Relaxed structures: MoY on amorphous Al2O3

The learned potential PET-MAD made the oxide and the electrode by melting and quenching. DFT then relaxed the atoms toward forces of 0.1 eV/Å.

A periodic stack of oxide and electrode (Al58Mo25O87Y25), relaxed in r2SCAN:
195
Lattice="10.5 0 0 0 10.5 0 0 0 27.1824" pbc="T T T"
Al 2.937 9.038 0.023
O 8.779 2.173 0.06
O 0.715 6.445 0.345
Al 1.496 2.722 0.434
O 8.963 5.508 0.374
O 8.726 8.081 0.428
O 6.351 6.457 0.491
O 4.302 9.904 0.512
O 3.287 2.264 0.613
Al 8.455 9.929 0.557
Al 4.609 1.064 0.689
O 0.021 3.638 1.103
O 1.599 9.276 1.129
Al 5.054 5.458 1.153
O 0.835 1.245 1.325
O 3.434 5.979 1.441
Al 7.357 7.561 1.417
Al 10.387 5.347 1.615
Al 9.298 2.244 1.812
O 7.055 9.24 1.76
O 9.06 0.425 1.928
O 5.651 1.132 2.129
O 7.811 3.142 2.448
O 5.779 4.725 2.542
Al 0.184 0.472 2.866
O 1.148 5.746 2.862
Al 1.765 9.064 2.905
Al 2.793 6.265 3.048
O 7.279 6.741 2.978
Al 6.384 10.209 3.017
Al 7.623 4.873 3.054
O 9.346 5.234 3.139
Al 6.421 2.316 3.219
O 2.878 7.91 3.435
O 0.008 9.19 3.404
O 10.199 2.048 3.538
O 1.922 0.214 3.617
O 7.102 0.928 4.142
O 3.463 4.998 4.078
O 5.772 9.03 4.236
O 5.093 2.902 4.261
Al 5.245 4.726 4.262
Al 0.104 5.633 4.294
Al 6.742 7.504 4.483
O 7.083 4.435 4.715
O 5.49 6.367 5.145
Al 9.947 8.757 5.05
Al 10.487 2.536 5.202
O 0.789 4.229 5.205
O 0.264 7.081 5.239
O 8.225 8.025 5.274
Al 2.177 0.274 5.369
O 4.009 0.526 5.627
Al 2.544 4.623 5.551
Al 7.799 0.894 5.816
Al 4.685 2.207 5.843
O 8.837 2.47 5.911
Al 5.184 9.656 5.854
O 9.256 10.278 5.871
O 1.366 9.297 5.972
O 1.185 1.575 6.106
Al 7.497 3.607 6.225
O 2.781 6.223 6.297
O 3.447 3.367 6.364
O 6.332 2.277 6.535
Al 1.44 7.544 6.614
O 6.749 10.104 6.551
Al 4.529 6.657 6.651
O 4.385 8.415 6.779
Al 8.081 8.824 6.967
O 7.837 4.649 7.543
O 7.029 7.682 7.791
O 5.215 5.771 8.013
Y 0.121 10.311 7.97
Y 2.067 2.825 8.165
Al 7.034 6.015 8.386
Y 3.444 8.771 8.85
Y 8.882 3.628 9.358
Y 0.201 7.037 9.409
Y 5.67 1.6 9.56
Y 7.019 8.703 9.915
Mo 2.722 1.119 10.164
Y 4.868 5.185 10.248
Mo 8.43 0.915 10.592
Mo 0.305 1.457 10.665
Mo 1.498 9.389 10.822
Mo 2.787 7.135 11.42
Y 1.419 4.337 11.463
Mo 9.499 9.404 11.633
Mo 4.06 9.983 11.589
Y 8.368 5.943 11.823
Mo 7.169 2.953 12.117
Mo 5.166 7.716 12.208
Mo 6.514 0.199 12.464
Mo 9.587 2.964 12.519
Mo 0.682 7.458 12.461
Y 4.282 2.56 12.746
Mo 7.409 8.44 13.18
Y 1.426 0.288 13.4
Mo 5.922 5.646 13.438
Mo 8.877 0.751 13.523
Mo 4.62 9.884 14.084
Mo 7.807 4.01 14.328
Y 3.02 7.018 14.4
Mo 9.8 8.404 14.383
Y 0.242 5.11 14.879
Mo 5.838 7.721 15.176
Mo 8.051 6.636 15.254
Y 6.337 1.666 15.406
Mo 9.492 2.204 15.458
Mo 7.948 9.719 15.538
Mo 1.933 9.22 16.005
Y 2.614 1.909 16.085
Mo 10.461 0.038 16.216
Y 5.229 4.807 16.2
Mo 4.377 9.765 16.526
Y 8.441 4.39 17.295
Y 10.236 7.574 17.527
Y 3.408 7.083 18.135
Y 6.684 8.39 18.135
Y 8.611 1.082 18.262
Y 1.283 3.946 18.477
Y 1.981 10.371 18.64
Y 4.928 2.071 18.693
Al 6.232 5.254 19.23
O 1.819 5.899 19.325
O 5.364 6.871 19.534
O 9.822 7.229 19.805
O 5.205 3.998 20.242
O 6.126 1.544 20.399
O 7.733 5.46 20.472
O 7.2 8.346 20.49
Al 8.908 3.997 20.645
Al 0.695 6.441 20.554
Al 6.828 10.333 20.691
Al 8.41 7.105 20.861
Al 5.55 7.747 21.177
O 0.036 4.866 21.405
Al 4.213 4.79 21.465
O 5.12 9.498 21.468
Al 6.112 2.909 21.568
O 4.017 6.542 21.642
O 1.336 7.417 21.886
O 7.938 3.034 21.969
O 2.807 3.964 22.1
O 7.624 0.253 22.195
O 9.077 7.184 22.524
O 4.829 1.886 22.637
O 5.545 4.356 22.62
Al 4.517 0.063 22.699
Al 1.146 4.432 22.747
O 6.424 7.205 22.689
Al 2.785 6.869 22.908
O 2.781 0.524 23.123
Al 8.13 1.609 23.093
Al 2.947 2.405 23.16
Al 0.144 7.308 23.413
O 1.188 2.818 23.46
Al 5.733 5.817 23.505
O 1.391 5.914 23.722
O 3.139 8.411 23.805
Al 7.928 7.346 23.912
O 0.396 9.113 23.885
O 9.549 1.12 24.114
Al 2.036 9.754 24.143
O 4.132 6.128 24.173
O 5.228 0.037 24.347
Al 5.284 1.824 24.533
O 7.046 2.022 24.483
O 7.946 9.073 24.472
O 3.767 2.773 24.727
O 7.014 5.96 24.733
Al 9.504 9.909 24.716
Al 0.124 2.41 24.802
O 9.577 7.081 24.959
Al 4.134 7.606 25.083
O 9.871 3.877 25.224
Al 6.45 9.636 25.296
O 5.627 8.178 25.591
O 2.129 9.944 25.893
O 1.051 1.784 26.132
Al 7.242 2.003 26.328
Al 6.548 5.339 26.282
Al 3.827 3.325 26.415
O 7.309 3.833 26.437
O 5.384 1.965 26.468
O 3.059 7.415 26.462
O 9.857 10.038 26.459
O 7.235 0.134 26.556
Al 9.075 3.889 26.74
O 4.885 4.73 26.725
Al 9.701 6.923 26.69
O 2.271 4.24 26.764
Al 0.893 0.179 27.05
Al 2.353 5.944 27.161

A periodic stack of oxide and electrode (Al58Mo25O87Y25), relaxed in r2SCAN:
195
Lattice="10.5 0 0 0 10.5 0 0 0 26.8791" pbc="T T T"
O 7.021 2.866 0.038
O 2.191 1.607 0.153
Al 8.22 1.64 0.381
O 6.827 7.768 0.568
O 0.272 3.18 1.049
Al 2.148 7.802 0.974
O 2.141 9.603 1.003
O 5.001 3.724 1.097
Al 6.788 4.45 1.064
O 4.051 7.901 1.133
Al 0.329 9.696 1.091
Al 1.37 4.638 1.302
Al 2.28 0.767 1.657
O 0.275 8.063 1.658
O 2.125 6.303 1.887
O 8.711 1.709 2.011
O 10.28 5.226 2.086
Al 9.507 3.584 2.23
O 6.206 5.777 2.234
O 0.603 0.516 2.299
Al 7.106 7.274 2.337
Al 4.043 3.284 2.524
O 7.816 4.076 2.453
O 2.497 4.03 2.565
O 3.585 1.481 2.737
Al 10.356 6.801 2.793
Al 4.335 7.978 2.871
O 6.048 8.429 3.19
Al 9.776 1.195 3.299
O 8.636 7.157 3.289
Al 2.445 5.538 3.601
O 9.976 2.929 3.841
Al 6.622 4.604 3.756
O 3.567 9.337 3.78
O 3.92 6.598 3.929
O 4.939 3.826 3.988
Al 4.116 0.522 4.127
O 1.005 6.507 4.151
O 9.257 0.092 4.464
O 5.883 0.469 4.592
O 6.675 6.112 4.836
Al 6.283 9.219 4.794
O 7.4 3.339 4.877
O 2.428 4.355 5.061
Al 8.371 6.933 5.147
Al 9.13 3.676 5.229
Al 5.048 6.564 5.347
Al 6.598 1.91 5.531
O 7.678 8.639 5.603
Al 3.35 9.034 5.631
O 9.09 5.376 5.694
O 5.008 8.329 5.748
O 3.373 0.333 5.763
Al 4.019 3.855 5.791
Al 0.89 6.96 5.838
O 9.919 7.875 5.772
Al 9.26 9.536 5.816
O 5.078 2.447 6.314
O 2.281 7.912 6.352
O 10.259 3.04 6.48
Al 1.368 3.887 6.454
O 4.41 5.45 6.504
O 7.699 1.583 6.832
O 1.045 5.591 6.982
O 2.771 2.97 7.095
Al 3.767 1.368 7.235
O 9.897 10.427 7.183
Al 9.386 1.643 7.561
Y 9.538 5.362 8.221
Y 3.062 6.403 8.181
Y 6.565 2.435 8.693
Y 6.507 7.578 9.197
Y 0.01 9.775 9.236
Y 2.774 2.79 9.602
Y 4.418 10.353 10.419
Y 9.563 2.631 10.457
Mo 9.204 7.439 10.536
Mo 7.344 4.896 10.634
Mo 4.821 5.235 10.647
Mo 7.713 10.405 10.936
Y 1.485 5.373 11.029
Mo 3.838 7.469 10.959
Mo 6.455 1.931 11.593
Mo 1.481 8.126 11.842
Mo 9.235 5.654 12.142
Y 0.981 0.724 12.355
Y 6.538 7.747 12.605
Mo 9.549 8.591 12.631
Mo 8.372 3.158 12.921
Mo 6.393 4.697 12.959
Y 3.868 2.639 13.089
Mo 8.503 0.39 13.17
Mo 5.99 0.149 13.543
Mo 0.651 3.888 13.517
Y 3.501 5.96 13.542
Mo 0.601 6.783 13.878
Y 3.349 9.101 14.224
Mo 6.807 2.271 14.628
Mo 9.961 2.393 15.034
Y 8.461 5.681 15.035
Mo 5.46 4.399 15.22
Mo 7.296 9.377 15.233
Mo 1.868 1.707 15.287
Y 0.033 9.702 15.257
Mo 5.952 7.184 15.719
Mo 2.994 3.996 15.948
Mo 0.638 4.382 16.123
Y 4.596 1.076 16.289
Mo 1.273 6.774 16.326
Mo 3.847 6.634 16.55
Y 8.111 1.306 17.476
Y 8.923 8.019 17.581
Y 2.111 9.062 17.765
Y 5.844 4.617 17.949
Y 1.301 2.049 18.133
Y 9.485 4.963 18.472
Y 5.75 8.576 18.59
Y 2.541 5.517 18.937
O 6.89 0.361 19.108
Al 3.846 0.315 19.252
O 2.101 0.046 19.635
O 7.834 8.517 19.616
O 4.712 1.798 19.794
O 2.419 3.221 19.804
Al 8.464 10.174 20.015
O 4.878 4.619 20.105
Al 9.186 2.608 20.31
O 10.092 4.245 20.397
Al 6.082 0.874 20.639
O 0.352 1.911 20.642
Al 4.013 3.15 20.595
Al 8.432 7.083 20.568
O 5.235 7.338 20.638
O 4.829 10.002 20.608
Al 0.814 0.237 20.785
Al 1.142 3.658 21.014
O 9.965 9.675 21.128
Al 5.647 5.755 21.211
O 2.184 5.181 21.332
O 7.389 5.608 21.365
O 7.603 0.174 21.57
Al 4.648 8.615 21.627
O 6.067 2.061 22.008
O 8.562 2.869 22.075
O 8.304 7.911 22.239
O 3.811 3.23 22.384
O 1.448 0.308 22.466
Al 8.324 4.586 22.475
O 0.897 3.233 22.736
Al 3.247 4.906 22.681
O 3.251 8.671 22.713
Al 7.682 1.471 22.804
Al 9.373 9.294 22.789
O 4.894 5.645 22.866
O 5.654 8.938 23.044
Al 0.587 1.605 23.329
O 9.674 5.329 23.345
Al 1.823 9.381 23.407
Al 5.054 2.291 23.45
Al 7.141 8.191 23.538
O 9.489 0.72 23.585
O 0.322 8.554 23.737
Al 0.632 4.528 23.867
O 4.124 0.856 23.959
O 7.396 4.591 24.033
O 2.226 5.321 24.075
Al 4.259 9.534 24.075
O 6.681 1.327 24.3
O 8.281 9.25 24.348
Al 5.762 5.354 24.475
O 1.483 1.827 24.805
O 5.041 3.633 24.843
O 6.734 6.986 24.767
O 2.622 9.74 24.945
Al 8.857 4.984 25.092
O 10.291 3.934 25.318
Al 9.053 0.034 25.374
Al 0.215 7.936 25.435
Al 2.944 0.97 25.488
O 9.417 6.76 25.61
O 5.236 9.228 25.584
Al 6.082 0.323 25.661
Al 2.746 5.786 25.723
O 4.495 6.28 25.719
O 1.744 7.264 26.14
O 9.659 1.5 26.231
Al 7.796 7.007 26.213
Al 0.675 2.57 26.314
O 10.21 9.428 26.299
O 4.707 1.244 26.366
O 7.584 0.148 26.542
Al 5.294 2.879 26.45
O 2.134 4.46 26.614
O 7.675 5.285 26.597
Al 5.145 7.762 26.616

A periodic stack of oxide and electrode (Al58Mo25O87Y25), relaxed in r2SCAN:
195
Lattice="10.5 0 0 0 10.5 0 0 0 28.233" pbc="T T T"
O 8.585 8.601 0.075
O 6.46 0.278 0.289
O 0.951 1.155 0.41
O 5.97 7.664 0.454
O 8.603 2.237 0.605
Al 6.692 6.102 0.684
Al 6.93 9.097 0.707
Al 9.661 7.405 0.833
Al 2.601 1.434 1.146
Al 3.623 6.203 1.313
Al 10.135 1.885 1.398
O 5.177 5.198 1.354
Al 2.164 8.896 1.484
O 8.23 6.575 1.676
Al 7.414 1.136 1.773
O 0.674 7.878 1.772
O 3.261 2.869 1.911
O 6.19 2.337 2.17
Al 4.958 3.524 2.235
O 2.458 0.001 2.28
O 2.331 5.373 2.299
O 3.4 7.808 2.271
O 7.238 9.76 2.335
O 9.124 1.11 2.684
O 0.673 2.611 2.753
Al 1.251 6.601 3.006
Al 2.341 3.615 3.294
Al 8.477 6.159 3.332
O 10.221 5.877 3.42
O 4.303 4.13 3.776
Al 2.33 0.356 4.025
Al 10.175 1.604 4
O 8.193 4.54 4.009
Al 7.153 9.147 3.974
Al 3.755 8.033 4.098
O 8.149 7.598 4.307
O 5.607 8.288 4.297
O 2.775 2.015 4.378
O 1.846 7.535 4.382
Al 10.066 4.511 4.604
O 0.651 0.222 4.676
O 1.425 4.48 4.699
O 3.385 9.695 4.807
O 7.631 10.479 4.978
O 9.971 2.818 5.231
Al 4.579 4.982 5.244
O 4.059 6.661 5.287
Al 7.647 4.408 5.736
Al 3.765 2.199 5.817
O 6.19 5.429 5.81
Al 5.654 7.385 5.888
Al 8.653 7.294 6.022
Al 7.003 1.116 6.108
O 5.375 1.715 6.074
O 9.137 5.525 6.051
Al 1.282 7.499 6.059
O 10.126 8.261 6.134
O 3.602 3.928 6.321
Al 0.267 9.946 6.283
O 7.798 2.741 6.389
Al 1.919 4.476 6.399
Al 3.464 9.799 6.64
O 7.161 7.818 6.801
O 1.838 9.034 6.855
O 3.077 1.018 6.978
O 4.793 8.659 6.977
Al 9.614 2.589 7.114
O 1.574 6.093 7.055
O 10.133 0.748 7.257
O 0.954 3.386 7.373
O 6.918 0.174 7.664
Al 6.305 8.901 8.125
Y 5.169 1.426 8.609
Y 1.569 1.549 8.723
Y 0.391 5.022 8.96
Y 2.77 7.821 9.171
Y 8.526 0.286 9.303
Y 8.351 3.448 10.351
Y 5.313 5.171 10.39
Y 8.336 7.226 10.608
Mo 5.716 8.907 10.731
Mo 3.703 10.253 10.691
Mo 3.156 2.261 11.16
Mo 0.829 6.906 11.317
Mo 2.404 4.932 11.368
Y 0.827 10.069 11.423
Mo 0.618 2.56 11.646
Y 5.971 1.587 11.833
Mo 3.737 7.122 11.925
Mo 10.287 4.865 12.285
Mo 7.575 4.98 12.924
Y 8.042 9.803 12.941
Mo 6.373 6.997 12.973
Mo 4.856 9.317 13.094
Mo 3.12 0.979 13.37
Mo 2.183 8.398 13.351
Y 4.726 4.099 13.599
Mo 1.782 3.077 13.724
Y 8.81 2.59 13.8
Mo 1.916 5.703 13.87
Y 9.521 7.117 14.061
Mo 4.171 7.068 14.641
Mo 5.727 0.564 14.885
Y 0.708 0.213 14.986
Mo 6.566 8.495 15.35
Mo 6.698 5.907 15.534
Mo 3.839 9.599 15.576
Mo 8.064 0.633 15.796
Y 10.347 4.51 16.207
Y 3.117 2.264 16.364
Mo 4.008 5.333 16.396
Y 1.533 7.556 16.352
Mo 8.989 9.039 16.361
Y 6.691 3.155 16.509
Mo 8.161 6.841 17.147
Mo 4.781 7.407 17.327
Y 9.845 1.197 18.083
Y 6.582 9.666 18.103
Y 2.723 9.643 18.579
Y 2.764 5.981 19.123
Y 9.807 7.805 19.148
Y 6.364 5.643 19.207
O 9.134 1.495 20.126
Al 8.373 10.345 20.684
O 6.658 3.588 20.773
Al 8.066 2.538 21.035
O 2.473 9.72 20.958
O 9.747 6.828 21.235
O 10.108 9.649 21.164
O 6.977 6.312 21.304
O 3.12 6.612 21.331
O 4.624 1.498 21.464
Al 1.049 0.056 21.625
Al 3.479 8.38 21.6
O 5.231 8.981 21.607
O 7.314 1.014 21.74
O 1.285 1.925 21.656
Al 8.573 5.564 21.68
Al 5.328 3.147 21.794
O 3.586 3.804 21.815
O 9.209 3.774 21.797
Al 5.746 0.196 22.04
Al 3.028 2.084 22.009
Al 6.596 7.88 22.036
Al 9.672 8.285 22.257
O 8.02 8.833 22.344
Al 0.307 3.284 22.505
Al 2.886 5.314 22.505
O 1.112 4.942 22.824
O 3.151 8.268 23.398
O 1.016 10.28 23.365
O 8.711 5.914 23.473
O 5.539 3.033 23.562
O 0.275 7.775 23.593
O 3.076 1.596 23.711
O 6.101 7.477 23.738
O 5.475 0.137 23.765
Al 10.492 6.042 23.835
O 3.924 5.603 23.97
O 0.412 2.635 24.154
Al 4.386 7.326 24.303
Al 1.631 8.764 24.365
Al 1.562 1.06 24.507
Al 4.703 1.648 24.542
Al 7.392 6.511 24.621
Al 5.075 4.342 24.72
O 6.377 5.289 25.25
Al 5.728 9.723 25.312
O 0.189 5.372 25.447
O 2.119 10.072 25.533
O 4.1 3.147 25.588
O 1.95 7.43 25.746
Al 0.402 3.466 25.797
O 4.544 8.344 25.78
O 8.544 7.042 25.895
O 7.292 9.412 25.854
O 5.01 0.663 26.035
O 1.439 1.844 26.2
Al 8.744 8.821 26.511
O 10.209 9.741 26.507
O 9.324 3.7 26.59
Al 2.887 2.828 26.786
Al 9.165 5.557 26.75
O 1.808 4.231 26.866
Al 1.47 6.029 26.852
Al 3.112 8.204 26.869
Al 1.153 0.034 27.046
O 6.351 2.785 27.237
Al 5.46 1.377 27.568
Al 7.901 3.328 27.631
O 10.409 6.337 27.828
O 7.742 5.127 27.86
O 2.932 6.68 27.94
O 3.655 1.709 27.962
O 2.336 9.364 28.019

A periodic stack of oxide and electrode (Al58Mo25O87Y25), relaxed in r2SCAN:
195
Lattice="10.5 0 0 0 10.5 0 0 0 27.2144" pbc="T T T"
O 9.05 5.712 0.082
O 8.309 0.26 0.182
O 5.394 3.082 0.203
O 5.897 6.625 0.29
Al 7.705 6.879 0.251
Al 5.121 5.003 0.357
O 3.33 5.076 0.742
O 4.727 0.527 0.818
O 3.92 8.38 0.836
Al 2.288 7.442 0.974
Al 3.101 10.022 1.002
Al 6.889 3.063 1.131
Al 0.896 1.904 1.187
O 0.824 6.092 1.168
Al 5.519 7.897 1.616
O 7.452 7.945 1.637
O 1.635 9.04 1.614
O 2.335 1.001 1.774
O 1.56 3.353 1.817
O 6.396 4.591 1.83
Al 8.487 0.517 1.92
O 7.045 1.606 2.143
O 10.033 1.409 2.234
Al 2.225 4.999 2.269
Al 5.538 0.646 2.394
O 2.731 6.747 2.597
Al 10.176 6.073 2.679
O 5.559 9.414 2.732
Al 2.866 2.366 2.946
O 8.422 6.025 3.077
O 5.322 6.827 3.082
O 10.197 7.795 3.132
O 3.476 4.039 3.217
Al 8.419 8.094 3.175
O 8.357 9.876 3.175
Al 6.668 5.601 3.28
Al 1.072 8.889 3.3
O 4.483 1.599 3.423
O 0.842 5.207 3.655
Al 0.161 1.376 3.892
Al 3.707 7.253 4.019
O 1.756 2.002 4.312
O 2.464 8.638 4.346
Al 6.124 9.086 4.42
O 0.34 10.165 4.358
Al 4.228 4.47 4.738
O 7.431 7.91 4.726
O 6.308 0.292 4.846
O 5.963 4.833 4.756
O 9.341 2.057 4.895
O 3.193 5.856 5.124
Al 5.031 1.616 5.171
O 4.713 8.39 5.197
Al 1.438 5.375 5.318
Al 7.768 1.188 5.413
O 3.959 3.032 5.706
Al 3.338 9.382 5.721
O 6.622 2.492 5.783
O 3.696 0.606 5.965
Al 10.362 10.216 6.061
Al 2.382 2.148 6.173
O 1.03 3.818 6.153
O 8.11 5.409 6.28
O 8.661 0.03 6.363
Al 10.217 2.646 6.381
Al 6.726 4.242 6.437
O 0.712 6.549 6.38
Al 7.542 7.088 6.428
O 0.742 1.187 6.623
O 2.654 8.816 7.218
O 0.118 9.112 7.36
O 9.16 3.191 7.598
Al 1.253 7.683 7.674
Y 9.931 5.305 7.801
Y 8.445 9.359 8.261
Y 4.495 1.574 8.577
Y 4.12 8.406 8.87
Y 1.283 10.496 8.957
Y 7.924 2.878 9.407
Y 4.762 4.782 9.603
Y 7.353 6.679 9.845
Mo 1.921 6.408 10.016
Y 1.832 3.253 10.514
Mo 10.162 7.375 10.458
Y 6.363 10.411 10.638
Mo 3.437 0.223 11.157
Mo 9.653 4.918 11.28
Mo 2.018 8.399 11.348
Mo 9.623 9.796 11.259
Mo 5.297 2.624 11.635
Mo 1.004 0.734 11.992
Mo 6.805 4.495 12.08
Y 4.708 7.628 12.083
Y 8.448 2.053 12.575
Mo 1.197 5.827 12.557
Mo 3.712 4.528 12.747
Mo 8.8 6.598 12.867
Mo 0.226 8.476 13.309
Mo 4.937 0.521 13.42
Mo 2.937 2.178 13.385
Y 7.464 9.17 13.512
Mo 0.772 3.523 13.58
Mo 2.504 9.862 13.739
Mo 2.641 7.094 14.244
Mo 8.848 4.697 14.268
Y 10.366 0.676 14.781
Y 5.851 6.225 14.781
Y 5.904 2.92 14.935
Mo 2.943 4.641 15.057
Mo 4.485 9.122 15.091
Mo 0.316 6.072 15.189
Mo 9.627 8.242 15.63
Mo 1.472 8.855 16.168
Y 2.981 1.472 16.315
Y 6.799 10.036 16.478
Mo 3.525 7.343 16.606
Y 9.419 3.284 16.661
Y 8.244 6.407 17.396
Y 4.462 4.836 17.677
Y 9.78 10.199 18.048
Y 1.153 6.435 18.283
Y 4.056 9.449 18.632
Y 6.402 2.001 19.029
O 9.544 6.301 19.361
Al 9.074 4.463 19.614
O 10.451 0.483 20.033
O 2.87 10.372 20.419
Al 3.713 1.566 20.528
O 1.04 8.09 20.628
Al 1.172 9.882 20.626
O 10.256 3.315 20.657
O 1.466 5.637 20.702
Al 9.879 7.363 20.734
O 7.801 2.07 20.781
Al 9.508 1.706 20.893
O 5.352 3.275 20.935
O 7.868 4.723 20.912
O 8.833 8.699 20.954
O 2.694 3.055 21.261
Al 1.199 4.033 21.349
O 6.407 7.252 21.434
Al 2.279 6.96 21.605
Al 6.947 3.411 21.773
O 3.64 8.213 21.765
Al 4.066 4.031 21.882
O 3.766 5.755 21.921
Al 7.489 8.611 22.032
O 9.52 6.287 22.104
Al 7.666 6.031 22.18
Al 4.9 7.057 22.325
O 4.134 0.929 22.366
Al 3.245 9.874 22.357
O 1.442 10.164 22.367
O 9.524 1.083 22.628
O 6.902 10.047 22.714
O 6.63 4.809 22.962
O 0.817 4.397 23.098
O 6.761 2.217 23.211
Al 7.849 0.842 23.289
Al 0.105 6.035 23.431
O 1.438 7.228 23.365
O 7.78 7.485 23.436
Al 0.441 0.479 23.51
Al 5.049 1.887 23.552
O 4.456 3.566 23.561
O 5.249 6.785 24.055
O 3.32 9.219 24.129
O 1.219 1.878 24.319
Al 5.516 4.976 24.405
Al 0.551 3.519 24.611
Al 1.768 8.408 24.766
Al 6.784 7.374 24.885
O 0.789 9.94 24.917
O 8.298 0.549 25.006
O 9.896 5.783 25.001
O 9.389 3.174 25.09
O 4.896 1.09 25.154
O 7.044 5.455 25.441
Al 4.402 9.854 25.359
O 5.992 9.132 25.544
Al 1.662 0.945 25.811
O 4.45 4.794 25.826
Al 8.561 4.612 25.89
O 1.285 4.499 25.956
O 8.038 8.006 26.129
Al 7.641 9.737 26.08
Al 8.988 1.731 26.261
O 1.578 7.41 26.309
O 2.93 10.296 26.423
O 2.845 2.385 26.459
Al 2.917 4.179 26.47
Al 0.337 6.017 26.588
O 0.26 1.485 26.821
Al 4.464 1.757 26.776
O 8.148 3.092 27.131

A periodic stack of oxide and electrode (Al58Mo25O87Y25), relaxed in r2SCAN:
195
Lattice="10.5 0 0 0 10.5 0 0 0 26.185" pbc="T T T"
O 7.576 8.36 0.009
O 10.13 9.976 0.082
Al 10.025 3.175 0.445
O 6.973 5.828 0.58
O 1.899 5.91 0.628
Al 0.241 6.199 0.849
O 9.118 1.743 1.137
O 1.315 3.044 1.145
O 6.572 3.256 1.24
O 4.063 4.392 1.181
O 4.537 1.476 1.291
Al 7.321 1.62 1.408
O 9.915 4.731 1.46
O 2.334 9.365 1.513
Al 4.987 10.162 1.625
O 6.745 10.461 1.593
Al 9.903 0.211 1.701
Al 7.316 8.791 1.782
Al 4.95 3.044 1.953
Al 2.829 5.392 1.982
O 5.524 8.391 1.985
O 0.221 7.473 2.103
O 0.805 0.892 2.446
Al 6.943 5.788 2.372
O 8.977 9.426 2.532
Al 1.762 8.132 2.6
O 7.804 7.285 2.707
O 3.073 7.004 2.799
Al 1.333 2.694 2.893
Al 2.35 0.134 2.977
O 7.47 1.798 3.232
O 7.821 4.505 3.231
Al 9.552 4.524 3.193
O 4.116 10.238 3.197
O 5.425 5.85 3.279
Al 4.731 7.473 3.253
Al 9.393 7.706 3.332
O 2.136 4.512 3.388
O 2.622 1.794 3.694
O 5.275 3.237 3.665
O 10.383 3.126 3.877
O 1.506 9.293 3.949
O 9.882 5.995 3.993
Al 7.064 3.275 4.293
Al 7.913 0.843 4.653
Al 4.831 4.608 4.729
O 4.896 8.318 4.797
Al 4.893 10.099 4.798
O 9.662 0.465 4.981
O 9.761 8.122 5.068
O 6.505 0.037 5.152
Al 2.313 5.021 5.162
Al 0.24 9.568 5.227
O 3.817 5.982 5.338
Al 2.855 1.955 5.42
Al 10.031 2.204 5.469
O 8.241 2.477 5.467
O 3.398 3.623 5.623
O 6.353 4.458 5.565
Al 9.992 6.404 5.704
O 3.578 0.344 5.802
O 1.208 2.156 6.109
O 1.103 5.798 6.157
Al 4.548 7.346 6.229
O 8.708 5.686 6.635
O 0.965 9.648 6.786
Al 6.94 5.403 6.959
O 5.974 6.908 7.132
O 3.316 8.198 7.094
Al 2.712 9.901 7.195
Y 1.609 2.86 8.235
Y 2.012 6.932 8.501
Y 9.17 4.629 8.598
Y 0.199 10.078 8.931
Y 7.391 1.057 9.441
Y 6.435 7.493 9.434
Y 5.426 3.986 9.548
Y 3.628 0.083 9.969
Mo 10.212 2.27 10.47
Mo 9.477 7.104 10.457
Mo 0.657 5.416 10.786
Mo 4.02 6.386 10.936
Mo 8.853 9.234 11.438
Mo 6.094 9.924 11.403
Y 2.821 3.13 11.481
Y 1.545 8.394 11.613
Y 8.067 4.76 11.921
Mo 0.807 0.677 12.065
Mo 5.452 1.723 12.127
Mo 0.299 3.613 12.575
Mo 2.437 5.875 12.642
Mo 4.664 8.159 12.617
Mo 3.44 0.483 12.744
Y 8.304 1.526 12.699
Mo 7.339 7.626 12.874
Y 5.129 4.846 13.335
Mo 9.658 9.587 13.667
Y 10.337 6.569 13.821
Mo 1.211 1.951 14.189
Y 5.873 10.188 14.442
Mo 3.908 2.262 14.645
Mo 9.417 3.644 14.846
Mo 2.143 4.279 14.809
Mo 3.34 6.915 14.755
Y 2.03 9.632 14.988
Mo 7.52 5.104 15.115
Mo 6.433 2.668 15.153
Mo 5.871 7.311 15.285
Mo 8.208 7.969 15.272
Y 9.269 0.725 15.802
Mo 9.847 5.353 16.626
Mo 1.819 5.942 16.749
Y 4.633 4.623 16.797
Y 1.221 2.897 17.385
Y 3.867 8.222 17.479
Y 6.987 9.724 17.539
Y 4.16 1.252 17.555
Y 10.387 8.153 17.802
Y 7.72 3.239 17.949
Y 7.269 6.546 17.961
O 2.86 2.389 18.864
O 6.346 4.758 18.951
Al 10.308 4.929 19.067
Al 2.896 6.047 19.331
O 8.29 2.011 19.703
O 0.351 3.241 19.7
O 3.857 7.778 19.657
Al 5.444 8.739 19.973
O 7.021 9.77 19.997
O 10.157 8.339 20.088
Al 8.357 8.471 20.051
Al 1.987 2.5 20.401
Al 5.742 5.453 20.446
O 0.859 0.985 20.532
O 4.025 5.165 20.558
O 6.279 7.174 20.576
Al 7.317 0.883 20.658
Al 9.794 1.778 20.661
O 1.947 6.712 20.692
O 10.066 5.5 20.797
Al 0.324 7.088 21.092
O 5.872 1.49 21.283
Al 3.246 7.901 21.35
O 8.867 0.357 21.47
O 2.97 1.445 21.604
O 4.684 9.158 21.609
O 1.939 3.934 21.687
Al 1.724 0.24 21.838
Al 0.218 4.266 21.901
O 8.2 8.163 21.868
O 1.973 8.999 21.918
O 9.935 2.726 22.149
O 6.523 5.287 22.069
Al 4.519 1.766 22.277
Al 3.347 4.871 22.325
Al 6.918 7.038 22.479
O 4.587 3.506 22.635
O 3.619 6.742 22.647
Al 8.619 9.674 22.727
O 0.309 7.141 22.887
Al 5.446 9.606 23.147
Al 6.204 3.969 23.161
O 7.487 2.818 23.31
O 7.08 10.267 23.334
O 0.929 0.06 23.402
O 10.036 4.711 23.508
Al 0.995 8.719 23.45
O 4.694 0.679 23.729
O 5.9 7.978 23.726
Al 9.32 3.028 23.852
Al 9.597 6.319 23.977
O 9.636 8.98 23.992
O 7.822 6.493 24.053
Al 7.37 1.276 24.186
O 2.995 5.061 24.247
O 9.096 1.183 24.295
Al 3.359 6.825 24.399
O 2.288 8.326 24.737
Al 0.181 0.671 24.9
O 5.866 4.301 24.861
O 0.429 2.561 25.081
Al 6.481 7.069 25.34
O 3.677 2.726 25.355
O 8.701 3.701 25.52
Al 4.184 4.564 25.499
O 4.693 6.53 25.52
Al 4.744 1.228 25.567
O 9.99 6.947 25.631
O 1.901 0.628 25.688
O 6.523 1.451 25.667
Al 9.227 8.583 25.652
Al 2.049 2.374 25.862
Al 2.686 9.588 25.995
Al 7.135 4.221 26.071
O 4.397 9.971 26.064
